Relaxed structures from a DFT study of Ni(CH3CH(CH3)NCHCHNC(CH3)CH3)(iPr-dad) adsorbed on Ni/Si-terminated NiSi(111)

They can include metastable forms and reference structures, such as a clean host or a free molecule. Learned potentials proposed many of the starting structures, and made any amorphous part.

A slab (C16H31N4Ni57Si64), relaxed in rev-vdW-DF2 with the first 68 atoms held:
172
Lattice="12.7812 0 0 -2.3901 12.0786 0 0 0 27.5" pbc="T T F"
Si 12.391 1.375 6
Si 5.402 4.395 6
Si 11.195 7.415 6
Si 4.207 10.434 6
Ni 7.761 0.351 6.214
Ni 0.773 3.371 6.214
Ni 6.566 6.391 6.214
Ni -0.422 9.41 6.214
Si 2.795 2.331 6.349
Si 8.588 5.351 6.349
Si 1.6 8.37 6.349
Si 7.393 11.39 6.349
Si 8.068 2.721 6.425
Si 1.08 5.741 6.425
Si 6.873 8.76 6.425
Si -0.115 11.78 6.425
Ni 10.09 1.681 6.56
Ni 3.102 4.701 6.56
Ni 8.895 7.721 6.56
Ni 1.907 10.74 6.56
Si 5.46 0.657 6.774
Si 11.253 3.677 6.774
Si 4.265 6.697 6.774
Si 10.058 9.716 6.774
Ni 4.741 2.824 7.511
Ni 10.534 5.844 7.511
Ni 3.546 8.863 7.511
Ni 9.339 11.883 7.511
Ni 1.213 1.257 7.78
Ni 7.007 4.277 7.78
Ni 0.018 7.296 7.78
Ni 5.811 10.316 7.78
Si 7.483 0.404 8.517
Si 0.494 3.424 8.517
Si 6.288 6.443 8.517
Si -0.701 9.463 8.517
Ni 8.646 2.4 8.731
Ni 1.658 5.42 8.731
Ni 7.451 8.439 8.731
Ni 0.463 11.459 8.731
Si 10.668 1.36 8.866
Si 3.16 1.75 8.942
Si 3.68 4.379 8.866
Si 8.953 4.77 8.942
Si 9.473 7.399 8.866
Si 1.965 7.789 8.942
Si 2.485 10.419 8.866
Si 7.758 10.809 8.942
Ni 5.182 0.71 9.077
Ni 10.975 3.73 9.077
Ni 3.987 6.749 9.077
Ni 9.78 9.769 9.077
Si 6.345 2.706 9.291
Si -0.643 5.725 9.291
Si 5.15 8.745 9.291
Si -1.838 11.765 9.291
Ni -0.167 1.853 10.028
Ni 5.627 4.873 10.028
Ni -1.362 7.892 10.028
Ni 4.432 10.912 10.028
Ni 9.087 0.286 10.296
Ni 2.099 3.305 10.296
Ni 7.892 6.325 10.296
Ni 0.903 9.345 10.296
Si 8.368 2.453 11.033
Si 1.38 5.472 11.033
Si 7.173 8.492 11.033
Si 0.185 11.512 11.033
Ni 2.541 7.448 11.235
Ni 8.325 10.478 11.206
Ni 3.718 1.466 11.283
Ni 9.503 4.469 11.275
Si 5.722 0.353 11.406
Si 4.041 3.835 11.367
Si 10.351 9.426 11.408
Si 11.011 0.786 11.463
Ni 6.065 2.718 11.518
Si 11.549 3.394 11.469
Ni -0.938 5.743 11.526
Si 4.57 6.394 11.488
Si 9.833 6.827 11.456
Si 2.842 9.807 11.478
Ni 4.866 8.737 11.584
Ni -2.143 11.797 11.562
Si 1.404 1.728 11.793
Si 7.201 4.743 11.795
Si 0.247 7.762 11.801
Si 6.035 10.766 11.775
Ni 7.685 0.876 12.483
Ni -0.48 9.966 12.542
Ni 6.503 6.961 12.685
Ni 9.922 2.369 12.829
Ni 0.651 3.906 12.781
Ni 2.931 5.293 12.836
Ni 8.771 8.392 12.849
Ni 1.753 11.374 12.846
Ni 4.515 3.253 13.445
Si 3.261 1.271 13.619
Ni 10.386 6.537 13.644
Si 2.259 7.396 13.633
Si 7.989 10.437 13.584
Ni 11.489 0.464 13.673
Ni 3.357 9.521 13.697
Si -0.349 5.615 13.8
Si 6.543 2.372 13.858
Si 9.255 4.38 13.916
Si 5.357 8.528 13.944
Si -1.737 11.444 13.93
Ni 0.979 1.639 14
Ni 6.808 4.654 13.986
Ni -0.102 7.809 14.01
Si 10.707 8.935 13.977
Ni 5.652 10.774 13.972
Si 3.701 11.935 13.992
Si 9.287 0.564 14.168
Si 11.749 2.786 14.221
Si 4.604 5.413 14.325
Si 8.177 6.613 14.301
Si 1.157 9.642 14.266
Si 2.406 3.508 14.375
Ni 5.975 6.885 15.34
N 9.642 4.052 15.653
C 10.943 3.406 15.973
H 8.927 9.405 16.035
N 2.819 3.913 16.074
C 3.926 4.863 16.119
N 7.937 6.623 16.119
H 3.877 1.158 16.273
H 11.704 5.427 16.285
H 10.012 1.468 16.434
H 7.193 9.204 16.384
H 3.49 9.582 16.446
H 1.304 1.649 16.494
H 4.859 4.375 16.471
H 0.128 4.172 16.614
C 8.691 4.257 16.619
H 10.565 7.538 16.63
H 5.045 2.422 16.707
C 11.843 4.42 16.7
C 7.829 5.319 16.727
C 8.204 9.05 16.785
H 5.217 9.82 16.772
C 10.76 2.163 16.854
C 3.731 6.077 16.911
N 4.577 7.06 16.856
H 11.705 1.612 16.953
C 4.11 1.934 17.021
C 2.937 2.914 17.182
C 8.45 7.596 17.15
C 4.261 9.527 17.229
C 1.655 2.129 17.428
H 8.555 3.463 17.368
H 2.834 6.154 17.549
C 9.915 7.349 17.499
H 7.104 5.275 17.551
H 8.326 9.68 17.68
H 0.852 2.761 17.821
H 11.584 4.465 17.773
H 10.074 6.319 17.842
C 4.32 8.142 17.849
H 10.429 2.447 17.868
H 4.298 1.425 17.979
H 7.852 7.358 18.048
H 4.015 10.267 18.007
H 3.135 3.523 18.087
H 1.847 1.325 18.154
H 3.323 7.928 18.279
H 10.22 8.032 18.308
H 6.317 8.433 18.672
C 5.33 8.079 18.995
H 5.429 7.056 19.387
H 4.993 8.732 19.813

A slab (C16H31N4Ni57Si64), relaxed in rev-vdW-DF2 with the first 68 atoms held:
172
Lattice="12.7812 0 0 -2.3901 12.0786 0 0 0 27.5" pbc="T T F"
Si 12.391 1.375 6
Si 5.402 4.395 6
Si 11.195 7.415 6
Si 4.207 10.434 6
Ni 7.761 0.351 6.214
Ni 0.773 3.371 6.214
Ni 6.566 6.391 6.214
Ni -0.422 9.41 6.214
Si 2.795 2.331 6.349
Si 8.588 5.351 6.349
Si 1.6 8.37 6.349
Si 7.393 11.39 6.349
Si 8.068 2.721 6.425
Si 1.08 5.741 6.425
Si 6.873 8.76 6.425
Si -0.115 11.78 6.425
Ni 10.09 1.681 6.56
Ni 3.102 4.701 6.56
Ni 8.895 7.721 6.56
Ni 1.907 10.74 6.56
Si 5.46 0.657 6.774
Si 11.253 3.677 6.774
Si 4.265 6.697 6.774
Si 10.058 9.716 6.774
Ni 4.741 2.824 7.511
Ni 10.534 5.844 7.511
Ni 3.546 8.863 7.511
Ni 9.339 11.883 7.511
Ni 1.213 1.257 7.78
Ni 7.007 4.277 7.78
Ni 0.018 7.296 7.78
Ni 5.811 10.316 7.78
Si 7.483 0.404 8.517
Si 0.494 3.424 8.517
Si 6.288 6.443 8.517
Si -0.701 9.463 8.517
Ni 8.646 2.4 8.731
Ni 1.658 5.42 8.731
Ni 7.451 8.439 8.731
Ni 0.463 11.459 8.731
Si 10.668 1.36 8.866
Si 3.16 1.75 8.942
Si 3.68 4.379 8.866
Si 8.953 4.77 8.942
Si 9.473 7.399 8.866
Si 1.965 7.789 8.942
Si 2.485 10.419 8.866
Si 7.758 10.809 8.942
Ni 5.182 0.71 9.077
Ni 10.975 3.73 9.077
Ni 3.987 6.749 9.077
Ni 9.78 9.769 9.077
Si 6.345 2.706 9.291
Si -0.643 5.725 9.291
Si 5.15 8.745 9.291
Si -1.838 11.765 9.291
Ni -0.167 1.853 10.028
Ni 5.627 4.873 10.028
Ni -1.362 7.892 10.028
Ni 4.432 10.912 10.028
Ni 9.087 0.286 10.296
Ni 2.099 3.305 10.296
Ni 7.892 6.325 10.296
Ni 0.903 9.345 10.296
Si 8.368 2.453 11.033
Si 1.38 5.472 11.033
Si 7.173 8.492 11.033
Si 0.185 11.512 11.033
Ni 9.513 4.442 11.227
Ni 8.336 10.493 11.184
Ni 3.727 1.455 11.267
Ni 2.546 7.489 11.328
Si 2.878 9.811 11.348
Si 5.776 0.423 11.371
Si 11.543 3.395 11.409
Si 4.556 6.393 11.432
Si 10.357 9.424 11.425
Si 11.023 0.805 11.464
Si 4.053 3.784 11.467
Si 9.813 6.816 11.502
Ni 6.084 2.743 11.601
Ni -0.948 5.759 11.563
Ni 4.896 8.758 11.575
Ni -2.14 11.8 11.575
Si 1.437 1.71 11.781
Si 7.222 4.783 11.802
Si 0.226 7.757 11.818
Si 6.041 10.776 11.782
Ni 0.706 3.907 12.55
Ni 6.477 6.98 12.633
Ni -0.486 9.949 12.575
Ni 7.688 0.905 12.693
Ni 1.735 11.331 12.674
Ni 2.92 5.276 12.843
Ni 9.951 2.383 12.864
Ni 8.748 8.41 12.854
Ni 3.291 9.343 13.547
Si 8.063 10.518 13.486
Si 9.191 4.436 13.631
Ni 11.51 0.503 13.698
Ni 4.521 3.367 13.693
Ni 10.32 6.541 13.733
Si 2.117 7.338 13.683
Si 3.621 11.606 13.733
Si -0.497 5.452 13.918
Si -1.748 11.415 13.94
Si 3.404 1.097 13.975
Ni 1.013 1.589 13.957
Si 6.57 2.499 13.999
Si 11.915 2.893 13.999
Ni 6.856 4.727 13.997
Si 4.846 5.765 13.962
Ni -0.121 7.76 14.05
Si 10.699 8.921 14.049
Ni 5.696 10.673 14.03
Si 2.333 3.402 14.195
Si 5.101 8.205 14.152
Si 9.354 0.64 14.296
Si 8.111 6.635 14.294
Si 1.145 9.848 14.318
Ni 7.004 0.669 15.257
C 6.516 9.937 15.69
C 3.482 0.206 15.835
H 7.607 9.827 15.782
N 1.286 10.832 15.808
N 5.809 8.674 15.89
N 8.949 0.355 16.068
H 2.461 0.444 16.188
C 5.886 11.159 16.154
H 10.709 2.569 16.431
H 4.051 6.8 16.545
H 11.639 0.268 16.712
C 4.397 1.012 16.664
N 5.699 1.043 16.694
H 1.577 8.141 16.675
H 9.004 2.923 16.781
H 5.728 3.761 16.788
H 3.029 9.139 16.949
H -0.74 9.222 16.934
H 5.121 11.069 16.944
H 5.576 6.006 16.966
C 9.889 2.378 17.143
C 5.674 8.124 17.067
C 4.915 6.853 17.224
C 1.17 10.234 17.163
C 9.632 0.88 17.277
H 3.862 1.73 17.307
C 1.997 8.957 17.286
C 10.937 0.126 17.549
H 7.346 1.996 17.508
H -0.888 10.919 17.459
C -0.289 10.002 17.57
H 8.381 11.124 17.675
C 6.284 1.908 17.764
C 5.722 3.329 17.8
H 1.612 10.973 17.857
H 8.937 0.699 18.121
H 10.191 2.798 18.114
H 6.929 9.568 18.099
H 4.698 3.377 18.199
H 4.582 6.726 18.264
H 2.009 8.618 18.335
C 6.304 8.693 18.295
H 6.36 3.95 18.449
H 11.409 0.505 18.469
H -0.354 9.675 18.621
H 6.915 7.909 18.773
H 5.52 8.963 19.023
H 6.591 0.183 19.066
C 6.173 1.201 19.116
H 5.119 1.12 19.426
H 6.718 1.763 19.89

A slab (C16H31N4Ni57Si64), relaxed in rev-vdW-DF2 with the first 68 atoms held:
172
Lattice="12.7812 0 0 -2.3901 12.0786 0 0 0 27.5" pbc="T T F"
Si 12.391 1.375 6
Si 5.402 4.395 6
Si 11.195 7.415 6
Si 4.207 10.434 6
Ni 7.761 0.351 6.214
Ni 0.773 3.371 6.214
Ni 6.566 6.391 6.214
Ni -0.422 9.41 6.214
Si 2.795 2.331 6.349
Si 8.588 5.351 6.349
Si 1.6 8.37 6.349
Si 7.393 11.39 6.349
Si 8.068 2.721 6.425
Si 1.08 5.741 6.425
Si 6.873 8.76 6.425
Si -0.115 11.78 6.425
Ni 10.09 1.681 6.56
Ni 3.102 4.701 6.56
Ni 8.895 7.721 6.56
Ni 1.907 10.74 6.56
Si 5.46 0.657 6.774
Si 11.253 3.677 6.774
Si 4.265 6.697 6.774
Si 10.058 9.716 6.774
Ni 4.741 2.824 7.511
Ni 10.534 5.844 7.511
Ni 3.546 8.863 7.511
Ni 9.339 11.883 7.511
Ni 1.213 1.257 7.78
Ni 7.007 4.277 7.78
Ni 0.018 7.296 7.78
Ni 5.811 10.316 7.78
Si 7.483 0.404 8.517
Si 0.494 3.424 8.517
Si 6.288 6.443 8.517
Si -0.701 9.463 8.517
Ni 8.646 2.4 8.731
Ni 1.658 5.42 8.731
Ni 7.451 8.439 8.731
Ni 0.463 11.459 8.731
Si 10.668 1.36 8.866
Si 3.16 1.75 8.942
Si 3.68 4.379 8.866
Si 8.953 4.77 8.942
Si 9.473 7.399 8.866
Si 1.965 7.789 8.942
Si 2.485 10.419 8.866
Si 7.758 10.809 8.942
Ni 5.182 0.71 9.077
Ni 10.975 3.73 9.077
Ni 3.987 6.749 9.077
Ni 9.78 9.769 9.077
Si 6.345 2.706 9.291
Si -0.643 5.725 9.291
Si 5.15 8.745 9.291
Si -1.838 11.765 9.291
Ni -0.167 1.853 10.028
Ni 5.627 4.873 10.028
Ni -1.362 7.892 10.028
Ni 4.432 10.912 10.028
Ni 9.087 0.286 10.296
Ni 2.099 3.305 10.296
Ni 7.892 6.325 10.296
Ni 0.903 9.345 10.296
Si 8.368 2.453 11.033
Si 1.38 5.472 11.033
Si 7.173 8.492 11.033
Si 0.185 11.512 11.033
Ni 9.553 4.445 11.212
Ni 2.545 7.458 11.185
Ni 8.34 10.473 11.221
Ni 3.71 1.453 11.26
Si 5.731 0.378 11.412
Si 11.597 3.417 11.421
Si 4.552 6.405 11.441
Si 10.362 9.416 11.422
Si 2.84 9.851 11.408
Si 11.042 0.756 11.463
Si 4.02 3.827 11.474
Si 9.851 6.793 11.492
Ni 6.058 2.747 11.572
Ni -0.897 5.757 11.579
Ni 4.872 8.772 11.556
Ni -2.112 11.773 11.575
Si 0.242 7.764 11.734
Si 1.398 1.753 11.785
Si 7.25 4.749 11.759
Si 6.055 10.779 11.769
Ni 7.692 0.869 12.502
Ni -0.496 9.963 12.644
Ni 6.416 6.944 12.703
Ni 9.921 2.282 12.795
Ni 0.65 4.012 12.798
Ni 8.736 8.341 12.833
Ni 1.752 11.416 12.841
Ni 2.998 5.358 12.954
Si 2.352 7.555 13.475
Si 3.342 1.37 13.614
Si 9.315 4.372 13.573
Ni 3.404 9.632 13.573
Si 8 10.409 13.628
Ni 11.499 0.429 13.699
Ni 4.531 3.403 13.656
Ni 10.365 6.458 13.737
Si 6.463 2.286 13.926
Si 11.825 2.785 13.912
Ni 6.938 4.522 13.926
Ni -0.144 7.652 13.88
Ni 5.664 10.74 13.948
Ni 1.022 1.633 13.956
Si 5.305 8.497 14.036
Si 10.68 8.82 13.957
Si -1.723 11.438 13.956
Si 3.714 11.929 14.025
Si 4.948 5.622 14.221
Si 8.133 6.498 14.209
Si 9.286 0.535 14.251
Si 1.2 9.576 14.256
Si 2.343 3.591 14.405
Si -0.53 5.408 14.522
Ni 1.649 6.324 15.186
N 4.947 6.285 15.86
C 4.901 7.716 15.897
N 2.108 3.654 16.142
H 9.459 4.072 16.113
N 2.424 8.102 16.16
C 1.449 9.232 16.234
H 2.535 0.762 16.28
N -0.604 5.068 16.284
C 3.68 8.435 16.292
H -0.305 7.933 16.392
H 4.036 1.699 16.51
H 4.535 3.739 16.529
H 5.749 8.15 16.457
H 2.743 11.028 16.452
H 6.306 3.832 16.601
C 1.873 4.967 16.637
H 3.92 9.457 16.61
H 10.639 2.863 16.69
H 9.869 6.601 16.688
C 0.608 5.561 16.807
H -0.597 9.624 16.827
H 0.298 1.691 16.936
C 0.138 8.806 16.888
C 3.06 1.455 16.955
C 10.119 3.797 16.951
H 7.439 6.027 17.037
C 1.956 10.463 16.976
C 5.376 4.156 17.095
H 1.109 11.138 17.115
C 2.208 2.675 17.247
C 5.301 5.673 17.164
C 11.102 4.912 17.292
H 2.661 5.359 17.299
C 10.378 6.23 17.591
H 0.535 6.327 17.591
C 0.824 2.236 17.737
H 9.471 3.604 17.821
C 6.618 6.2 17.751
H 3.241 0.935 17.908
H 4.487 5.953 17.868
H 11.077 7.005 17.935
H 0.213 3.096 18.033
H 6.595 7.268 18.008
H 0.301 8.571 17.956
H 2.333 10.185 17.978
H 2.698 3.232 18.072
H 5.365 3.739 18.114
H 11.625 4.606 18.218
H 9.627 6.078 18.381
H 0.924 1.569 18.608
H 6.843 5.648 18.677

A slab (C16H31N4Ni57Si64), relaxed in rev-vdW-DF2 with the first 68 atoms held:
172
Lattice="12.7812 0 0 -2.3901 12.0786 0 0 0 27.5" pbc="T T F"
Si 12.391 1.375 6
Si 5.402 4.395 6
Si 11.195 7.415 6
Si 4.207 10.434 6
Ni 7.761 0.351 6.214
Ni 0.773 3.371 6.214
Ni 6.566 6.391 6.214
Ni -0.422 9.41 6.214
Si 2.795 2.331 6.349
Si 8.588 5.351 6.349
Si 1.6 8.37 6.349
Si 7.393 11.39 6.349
Si 8.068 2.721 6.425
Si 1.08 5.741 6.425
Si 6.873 8.76 6.425
Si -0.115 11.78 6.425
Ni 10.09 1.681 6.56
Ni 3.102 4.701 6.56
Ni 8.895 7.721 6.56
Ni 1.907 10.74 6.56
Si 5.46 0.657 6.774
Si 11.253 3.677 6.774
Si 4.265 6.697 6.774
Si 10.058 9.716 6.774
Ni 4.741 2.824 7.511
Ni 10.534 5.844 7.511
Ni 3.546 8.863 7.511
Ni 9.339 11.883 7.511
Ni 1.213 1.257 7.78
Ni 7.007 4.277 7.78
Ni 0.018 7.296 7.78
Ni 5.811 10.316 7.78
Si 7.483 0.404 8.517
Si 0.494 3.424 8.517
Si 6.288 6.443 8.517
Si -0.701 9.463 8.517
Ni 8.646 2.4 8.731
Ni 1.658 5.42 8.731
Ni 7.451 8.439 8.731
Ni 0.463 11.459 8.731
Si 10.668 1.36 8.866
Si 3.16 1.75 8.942
Si 3.68 4.379 8.866
Si 8.953 4.77 8.942
Si 9.473 7.399 8.866
Si 1.965 7.789 8.942
Si 2.485 10.419 8.866
Si 7.758 10.809 8.942
Ni 5.182 0.71 9.077
Ni 10.975 3.73 9.077
Ni 3.987 6.749 9.077
Ni 9.78 9.769 9.077
Si 6.345 2.706 9.291
Si -0.643 5.725 9.291
Si 5.15 8.745 9.291
Si -1.838 11.765 9.291
Ni -0.167 1.853 10.028
Ni 5.627 4.873 10.028
Ni -1.362 7.892 10.028
Ni 4.432 10.912 10.028
Ni 9.087 0.286 10.296
Ni 2.099 3.305 10.296
Ni 7.892 6.325 10.296
Ni 0.903 9.345 10.296
Si 8.368 2.453 11.033
Si 1.38 5.472 11.033
Si 7.173 8.492 11.033
Si 0.185 11.512 11.033
Ni 9.534 4.437 11.212
Ni 2.527 7.469 11.249
Ni 8.353 10.493 11.229
Ni 3.746 1.443 11.252
Si 5.75 0.389 11.416
Si 11.038 0.773 11.427
Si 11.555 3.405 11.378
Si 4.05 3.803 11.444
Si 4.543 6.402 11.409
Si 10.364 9.434 11.424
Si 2.84 9.831 11.445
Si 9.834 6.8 11.479
Ni 6.072 2.748 11.58
Ni -0.922 5.762 11.588
Ni 4.869 8.769 11.578
Ni -2.107 11.799 11.584
Si 1.462 1.695 11.751
Si 7.251 4.747 11.766
Si 0.223 7.784 11.798
Si 6.055 10.783 11.752
Ni 6.495 6.908 12.525
Ni 0.697 3.917 12.601
Ni -0.505 9.977 12.603
Ni 7.604 0.931 12.691
Ni 9.925 2.3 12.814
Ni 2.948 5.343 12.841
Ni 8.742 8.331 12.831
Ni 1.755 11.361 12.851
Ni 11.479 0.397 13.639
Si 9.189 4.375 13.608
Si 2.145 7.373 13.63
Ni 3.294 9.422 13.649
Si 8.024 10.367 13.61
Si 3.532 1.383 13.653
Ni 4.557 3.477 13.671
Ni 10.304 6.475 13.723
Ni 1.036 1.557 13.933
Si 11.877 2.768 13.867
Ni 6.853 4.67 13.944
Ni 5.698 10.517 13.905
Si -0.524 5.388 13.971
Si 4.907 5.834 13.992
Ni -0.154 7.67 13.993
Si 5.202 8.291 13.971
Si 10.677 8.87 13.971
Si 3.733 11.688 13.966
Si 9.295 0.436 14.194
Si 6.527 2.443 14.189
Si 2.358 3.517 14.177
Si 8.088 6.564 14.259
Si 1.089 9.621 14.271
Si -1.918 11.294 14.369
Ni 0.394 11.853 15.105
C 6.28 0.285 15.797
N 6.276 1.738 15.804
C 0.946 2.091 15.878
N 1.789 3.283 15.963
N -1.593 11.682 16.149
H 4.912 11.997 16.051
C 1.554 0.804 16.306
H -0.045 2.274 16.325
H 3.345 5.359 16.25
H 1.781 6.188 16.308
H 9.496 9.397 16.548
H 8.433 3.395 16.557
N 1.714 11.45 16.632
H 6.044 4.409 16.679
C 2.989 11.625 16.72
C 2.418 5.451 16.838
H 1.768 8.722 16.833
H 8.531 11.763 16.823
C 1.704 4.152 16.943
H 8.697 1.7 17.048
H -1.593 9.066 16.987
C 6.61 2.348 17.113
H 2.094 0.857 17.27
C 8.113 2.611 17.262
H 4.708 3.379 17.253
C 10.287 9.626 17.28
C 5.779 3.602 17.378
H 0.092 10.456 17.446
C 10.543 11.125 17.367
H 3.521 11.085 17.521
C 1.138 10.603 17.729
C 9.241 11.886 17.656
H 11.812 0.884 17.793
H 2.65 5.858 17.832
C 1.774 9.214 17.817
H 6.319 1.597 17.871
H -0.147 4.342 17.997
C 0.852 3.892 18.144
H 2.812 9.247 18.183
H -1.546 11.32 18.209
H 0.709 2.821 18.335
H 8.353 2.944 18.285
H 9.947 9.256 18.26
H 5.956 3.962 18.404
H 1.19 8.595 18.515
H 8.775 11.499 18.576
H 3.164 0.266 19.008
H 1.293 4.368 19.031
C 1.201 11.333 19.074
H 2.241 11.428 19.422
H 0.64 10.77 19.835

A slab (C16H31N4Ni57Si64), relaxed in rev-vdW-DF2 with the first 68 atoms held:
172
Lattice="12.7812 0 0 -2.3901 12.0786 0 0 0 27.5" pbc="T T F"
Si 12.391 1.375 6
Si 5.402 4.395 6
Si 11.195 7.415 6
Si 4.207 10.434 6
Ni 7.761 0.351 6.214
Ni 0.773 3.371 6.214
Ni 6.566 6.391 6.214
Ni -0.422 9.41 6.214
Si 2.795 2.331 6.349
Si 8.588 5.351 6.349
Si 1.6 8.37 6.349
Si 7.393 11.39 6.349
Si 8.068 2.721 6.425
Si 1.08 5.741 6.425
Si 6.873 8.76 6.425
Si -0.115 11.78 6.425
Ni 10.09 1.681 6.56
Ni 3.102 4.701 6.56
Ni 8.895 7.721 6.56
Ni 1.907 10.74 6.56
Si 5.46 0.657 6.774
Si 11.253 3.677 6.774
Si 4.265 6.697 6.774
Si 10.058 9.716 6.774
Ni 4.741 2.824 7.511
Ni 10.534 5.844 7.511
Ni 3.546 8.863 7.511
Ni 9.339 11.883 7.511
Ni 1.213 1.257 7.78
Ni 7.007 4.277 7.78
Ni 0.018 7.296 7.78
Ni 5.811 10.316 7.78
Si 7.483 0.404 8.517
Si 0.494 3.424 8.517
Si 6.288 6.443 8.517
Si -0.701 9.463 8.517
Ni 8.646 2.4 8.731
Ni 1.658 5.42 8.731
Ni 7.451 8.439 8.731
Ni 0.463 11.459 8.731
Si 10.668 1.36 8.866
Si 3.16 1.75 8.942
Si 3.68 4.379 8.866
Si 8.953 4.77 8.942
Si 9.473 7.399 8.866
Si 1.965 7.789 8.942
Si 2.485 10.419 8.866
Si 7.758 10.809 8.942
Ni 5.182 0.71 9.077
Ni 10.975 3.73 9.077
Ni 3.987 6.749 9.077
Ni 9.78 9.769 9.077
Si 6.345 2.706 9.291
Si -0.643 5.725 9.291
Si 5.15 8.745 9.291
Si -1.838 11.765 9.291
Ni -0.167 1.853 10.028
Ni 5.627 4.873 10.028
Ni -1.362 7.892 10.028
Ni 4.432 10.912 10.028
Ni 9.087 0.286 10.296
Ni 2.099 3.305 10.296
Ni 7.892 6.325 10.296
Ni 0.903 9.345 10.296
Si 8.368 2.453 11.033
Si 1.38 5.472 11.033
Si 7.173 8.492 11.033
Si 0.185 11.512 11.033
Ni 8.32 10.478 11.216
Ni 3.725 1.444 11.274
Ni 9.5 4.467 11.266
Ni 2.533 7.467 11.28
Si 5.724 0.334 11.429
Si 11.526 3.4 11.409
Si 4.031 3.804 11.435
Si 4.533 6.404 11.408
Si 10.361 9.441 11.388
Si 11.01 0.782 11.478
Ni 6.026 2.713 11.529
Si 9.833 6.823 11.47
Si 2.833 9.818 11.523
Ni -0.935 5.773 11.601
Ni 4.855 8.774 11.552
Ni -2.135 11.807 11.575
Si 1.442 1.715 11.745
Si 0.256 7.762 11.805
Si 6.021 10.794 11.777
Si 7.222 4.712 11.9
Ni 7.673 0.9 12.534
Ni 6.504 6.911 12.547
Ni -0.478 9.938 12.518
Ni 0.68 3.894 12.582
Ni 9.911 2.351 12.841
Ni 2.914 5.292 12.85
Ni 8.769 8.413 12.79
Ni 1.748 11.37 12.887
Si 7.997 10.448 13.593
Ni 11.486 0.451 13.702
Si 3.348 1.333 13.669
Ni 4.454 3.424 13.652
Si 9.215 4.441 13.656
Si 2.309 7.376 13.746
Si 6.425 2.376 13.825
Ni 10.253 6.539 13.754
Si 5.494 8.554 13.823
Ni 3.376 9.498 13.767
Ni 1 1.543 13.891
Si 4.906 5.78 13.874
Si -1.78 11.346 13.936
Si 11.86 2.825 13.957
Si -0.589 5.369 13.96
Ni -0.114 7.624 14.007
Si 10.739 8.871 13.986
Ni 5.663 10.778 13.978
Si 3.692 11.91 14.036
Si 9.296 0.567 14.23
Si 1.106 9.544 14.228
Si 2.239 3.508 14.33
Ni 6.91 4.669 14.25
Si 8.014 6.792 14.285
Ni 4.306 7.421 15.298
N 7.398 7.538 15.751
H 8.173 2.343 15.927
N 1.757 3.679 16.046
H 9.098 8.686 15.98
H 0.882 1.787 16.076
H 5.536 2.18 16.325
N 6.708 4.757 16.298
C 6.132 7.134 16.337
H 3.83 5.078 16.431
C 1.762 4.94 16.637
C 8.312 8.285 16.647
H 7.041 10.062 16.604
C 2.927 5.622 16.72
C 1.125 2.578 16.816
H 11.906 3.452 16.765
H 9.08 3.588 16.817
N 3.117 7.008 16.846
H 3.477 9.52 16.838
C 8.239 2.88 16.887
H 0.799 5.38 16.926
C 6.182 5.789 16.887
H 9.534 6.553 17.146
H 5.832 7.853 17.112
C 6.94 3.601 17.219
H 3.001 1.589 17.283
C 5.734 2.668 17.291
C 7.65 9.49 17.321
C -0.184 2.987 17.487
H 1.843 9.814 17.493
H 4.83 3.222 17.584
C 2.782 9.256 17.648
H 8.464 2.141 17.671
C 8.999 7.367 17.662
C 2.511 7.787 17.688
H 8.433 10.159 17.71
C 2.122 1.987 17.811
H 12.105 2.094 17.899
H 5.784 5.661 17.909
H 5.916 1.882 18.041
H 7.074 4.042 18.225
H 7.017 9.198 18.174
H -0.017 3.693 18.317
H 0.513 7.351 18.316
H 9.727 7.937 18.261
H 1.655 1.166 18.378
H 8.265 6.922 18.353
H 2.462 2.753 18.527
H 3.197 9.591 18.615
C 1.541 7.291 18.716
H 1.735 6.242 18.981
H 1.576 7.921 19.616
